Relaxed surfaces of LiHoTe2 (R-3m)

Miller indices refer to the conventional cell with roughly a = 4.3 Å, c = 20.7 Å. A slab's termination, or an adsorbate's site, needn't be the most stable one. Unless it was free, the lattice is the bulk crystal's, which may come from another functional.

A (0001) slab (4 Ho, 4 Li and 8 Te atoms), relaxed in r2SCAN:
16
Lattice="4.3243 0 0 0 7.4899 0 0 0 29.471" pbc="T T F"
Li 0 0.042 8.502
Te 0 2.53 9.433
Te 2.162 6.214 9.407
Ho 2.162 1.281 11.189
Ho 0 4.963 11.226
Te 2.162 3.755 12.993
Te 0 7.48 12.97
Li 2.162 6.292 14.687
Li 0 2.446 14.784
Te 2.162 1.259 16.501
Te 0 4.984 16.478
Ho 2.162 3.775 18.245
Ho 0 7.457 18.282
Te 2.162 6.209 20.038
Te 0 2.525 20.064
Li 2.162 1.206 20.969

A (10-17) slab (14 Ho, 14 Li and 28 Te atoms), relaxed in r2SCAN:
56
Lattice="8.6486 0 0 -2.1622 11.2374 0 0 0 31.8225" pbc="T T F"
Te 0.005 8.989 8.226
Te 4.317 8.984 8.228
Li 6.483 10.587 8.216
Ho 2.155 7.022 9.106
Ho 6.491 7.016 9.127
Te 0.006 4.928 9.268
Te 4.315 4.945 9.26
Li 2.211 3.19 10.175
Li 6.429 3.185 10.175
Te -0.002 0.875 10.516
Te 4.325 0.881 10.549
Ho 0.029 10.041 11.12
Ho 4.294 10.038 11.118
Te 2.16 7.933 11.888
Te 6.487 7.958 11.9
Li -0.012 5.738 12.095
Li 4.336 5.751 12.106
Te 2.155 3.775 12.963
Te 6.493 3.775 12.961
Ho 0.001 1.665 13.535
Ho 4.323 1.663 13.509
Te -0.004 10.812 14.095
Te 4.328 10.811 14.096
Li 6.485 8.721 14.83
Li 2.164 8.716 14.851
Te 0.001 6.668 15.358
Te 4.323 6.666 15.351
Ho 2.169 4.573 15.911
Ho 6.48 4.575 15.911
Te -0.001 2.479 16.464
Te 4.325 2.482 16.472
Li 2.164 0.427 16.993
Li 6.485 0.431 16.971
Te 2.159 9.574 17.727
Te 6.491 9.573 17.727
Ho -0.001 7.482 18.288
Ho 4.326 7.485 18.314
Te 2.155 5.373 18.861
Te 6.494 5.372 18.859
Li 0.012 3.41 19.727
Li 4.312 3.396 19.717
Te 2.161 1.19 19.923
Te 6.489 1.214 19.934
Ho 2.193 10.347 20.704
Ho 6.457 10.343 20.703
Te 0.002 8.272 21.306
Te 4.324 8.266 21.274
Li 2.219 5.962 21.648
Li 6.438 5.958 21.647
Te -0.006 4.219 22.555
Te 4.333 4.203 22.562
Ho 2.158 2.131 22.696
Ho 6.494 2.125 22.716
Te -0.005 0.158 23.597
Te 4.331 0.164 23.594
Li 0.003 9.798 23.606

A (10-14) slab (5 Ho, 5 Li and 10 Te atoms), relaxed in r2SCAN:
20
Lattice="4.3243 0 0 0 8.6518 0 0 0 27.5835" pbc="T T F"
Te 0 0.049 7.448
Te 0 4.271 7.607
Li 2.162 6.674 7.831
Ho 2.162 2.109 7.867
Li 0 0.001 10.354
Ho 0 4.374 10.675
Te 2.162 6.534 10.714
Te 2.162 2.159 10.801
Te 0 4.327 13.738
Li 2.162 2.161 13.792
Ho 2.162 6.487 13.792
Te 0 8.647 13.845
Te 2.162 2.164 16.783
Te 2.162 6.44 16.87
Ho 0 8.601 16.908
Li 0 4.322 17.23
Ho 2.162 2.214 19.716
Li 2.162 6.3 19.752
Te 0 0.051 19.976
Te 0 4.274 20.136

A (1 0 -1 10) slab (7 Ho, 7 Li and 14 Te atoms), relaxed in r2SCAN with the first 10 atoms held:
28
Lattice="4.3243 0 0 0 14.3441 0 0 0 28.2681" pbc="T T F"
Li 0 0 12.289
Ho 2.162 7.172 12.289
Te 0 5.211 13.219
Te 2.162 12.392 13.204
Li 2.162 3.259 14.134
Ho 0 10.431 14.134
Te 0 1.307 15.049
Te 2.162 8.47 15.064
Li 0 6.518 15.979
Ho 2.162 13.69 15.979
Te 0 2.46 7.755
Ho 2.162 0.683 8.873
Li 0 7.472 9.257
Te 0 12.979 9.435
Te 2.162 5.881 9.468
Ho 0 3.874 10.372
Li 2.162 11.547 10.51
Te 0 9.176 11.349
Te 2.162 2.019 11.51
Te 2.162 4.499 16.758
Te 0 11.686 16.92
Li 2.162 9.316 17.758
Ho 0 2.645 17.896
Te 2.162 0.637 18.8
Te 0 7.884 18.833
Li 0 13.39 19.011
Ho 2.162 5.835 19.396
Te 0 4.058 20.513

A (0001) slab (6 Ho, 6 Li and 12 Te atoms), relaxed in r2SCAN with the first 10 atoms held:
24
Lattice="4.3243 0 0 0 7.4899 0 0 0 36.5364" pbc="T T F"
Li 0 2.497 14.735
Li 2.162 6.242 14.735
Te 2.162 1.248 16.493
Te 0 4.993 16.493
Ho 0 0 18.268
Ho 2.162 3.745 18.268
Te 0 2.497 20.043
Te 2.162 6.242 20.043
Li 2.162 1.248 21.801
Li 0 4.993 21.801
Li 0 0.05 8.49
Te 0 2.529 9.441
Te 2.162 6.217 9.401
Ho 2.162 1.274 11.197
Ho 0 4.971 11.22
Te 2.162 3.758 12.99
Te 0 7.477 12.975
Te 2.162 3.732 23.546
Te 0 0.013 23.561
Ho 0 2.519 25.317
Ho 2.162 6.216 25.339
Te 2.162 1.273 27.135
Te 0 4.96 27.095
Li 0 7.44 28.047
